Relaxed structures: Ba2ScGaO4F2

Biaxial strain was applied to Ba2ScGaO4F2 in the (110) plane. Positive strain is tensile. Indices refer to the conventional cell of the ordered crystal (I4/mmm). On the tetragonal axes of the simpler crystal in which Sc and Ga aren't told apart, (110) is of the type {100}. The atoms and the rest of the lattice relaxed, so that the only stress is the imposed one.

Ba2ScGaO4F2 (I4/mmm), relaxed in WC (SIESTA):
{"group": "I4/mmm", "cell": {"a": 5.701, "c": 8.34}, "sites": [["Ba", "4d", 0, 0.5, 0.25], ["F", "4e", 0, 0, 0.2482], ["Ga", "2b", 0, 0, 0.5], ["O", "8h", 0.2436, 0.2436, 0.5], ["Sc", "2a", 0, 0, 0]]}

Ba2ScGaO4F2 (I4/mmm), -1% biaxial strain in the (110) plane, relaxed in LDA (Quantum ESPRESSO) (doubtful):
{"group": "Fmmm", "cell": {"a": 7.891, "b": 8.034, "c": 8.136}, "sites": [["Ba", "8f", 0.25, 0.25, 0.25], ["F", "8i", 0, 0, 0.2501], ["Ga", "4b", 0, 0, 0.5], ["O", "8g", 0.2425, 0, 0.5], ["O", "8h", 0, 0.2439, 0.5], ["Sc", "4a", 0, 0, 0]]}

Ba2ScGaO4F2 (I4/mmm), -0.5% biaxial strain in the (110) plane, relaxed in LDA (Quantum ESPRESSO):
{"group": "Fmmm", "cell": {"a": 7.931, "b": 8.002, "c": 8.177}, "sites": [["Ba", "8f", 0.25, 0.25, 0.25], ["F", "8i", 0, 0, 0.2497], ["Ga", "4b", 0, 0, 0.5], ["O", "8g", 0.2428, 0, 0.5], ["O", "8h", 0, 0.2434, 0.5], ["Sc", "4a", 0, 0, 0]]}

Ba2ScGaO4F2 (I4/mmm), +0.5% biaxial strain in the (110) plane, relaxed in LDA (Quantum ESPRESSO):
{"group": "Fmmm", "cell": {"a": 7.941, "b": 8.011, "c": 8.259}, "sites": [["Ba", "8f", 0.25, 0.25, 0.25], ["F", "8i", 0, 0, 0.2488], ["Ga", "4b", 0, 0, 0.5], ["O", "8g", 0.2426, 0, 0.5], ["O", "8h", 0, 0.2433, 0.5], ["Sc", "4a", 0, 0, 0]]}

Ba2ScGaO4F2 (I4/mmm), +1% biaxial strain in the (110) plane, relaxed in LDA (Quantum ESPRESSO):
{"group": "Fmmm", "cell": {"a": 7.912, "b": 8.051, "c": 8.3}, "sites": [["Ba", "8f", 0.25, 0.25, 0.25], ["F", "8i", 0, 0, 0.2484], ["Ga", "4b", 0, 0, 0.5], ["O", "8g", 0.2422, 0, 0.5], ["O", "8h", 0, 0.2436, 0.5], ["Sc", "4a", 0, 0, 0]]}

Ba2ScGaO4F2 (I4/mmm), +1% biaxial strain in the (110) plane, relaxed in WC (SIESTA):
{"group": "Fmmm", "cell": {"a": 8.005, "b": 8.143, "c": 8.424}, "sites": [["Ba", "8f", 0.25, 0.25, 0.25], ["F", "8i", 0, 0, 0.2473], ["Ga", "4b", 0, 0, 0.5], ["O", "8g", 0.2429, 0, 0.5], ["O", "8h", 0, 0.2442, 0.5], ["Sc", "4a", 0, 0, 0]]}

Ba2ScGaO4F2 (I4/mmm), +1% biaxial strain in the (110) plane, other dimensions held, relaxed in LDA (Quantum ESPRESSO):
{"group": "Fmmm", "cell": {"a": 7.971, "b": 8.051, "c": 8.3}, "sites": [["Ba", "8f", 0.25, 0.25, 0.25], ["F", "8i", 0, 0, 0.2484], ["Ga", "4b", 0, 0, 0.5], ["O", "8g", 0.2425, 0, 0.5], ["O", "8h", 0, 0.2433, 0.5], ["Sc", "4a", 0, 0, 0]]}
